Relaxed crystal structures

Li2Mg4O5 (P-3m1), relaxed in HSE06:
{"group": "P-3m1", "cell": {"a": 3.009, "c": 12.43}, "sites": [["O", "1a", 0, 0, 0], ["Mg", "2d", "1/3", "2/3", 0.0972], ["O", "2d", "1/3", "2/3", 0.8057], ["Mg", "2c", 0, 0, 0.2915], ["O", "2d", "1/3", "2/3", 0.3892], ["Li", "2d", "1/3", "2/3", 0.5549]]}

CaMg4O5 (R-3m), relaxed in HSE06:
{"group": "R-3m", "cell": {"a": 3.056, "c": 37.573}, "sites": [["Ca", "3a", 0, 0, 0], ["Mg", "6c", 0, 0, 0.4041], ["Mg", "6c", 0, 0, 0.1986], ["O", "6c", 0, 0, 0.2943], ["O", "6c", 0, 0, 0.1027], ["O", "3b", 0, 0, 0.5]]}

Li2Mg4O5 (R-3m), relaxed in HSE06:
{"group": "R-3m", "cell": {"a": 2.981, "c": 38.258}, "sites": [["O", "3a", 0, 0, 0], ["Mg", "6c", 0, 0, 0.3017], ["O", "6c", 0, 0, 0.3967], ["Mg", "6c", 0, 0, 0.0949], ["O", "6c", 0, 0, 0.2043], ["Li", "6c", 0, 0, 0.151]]}
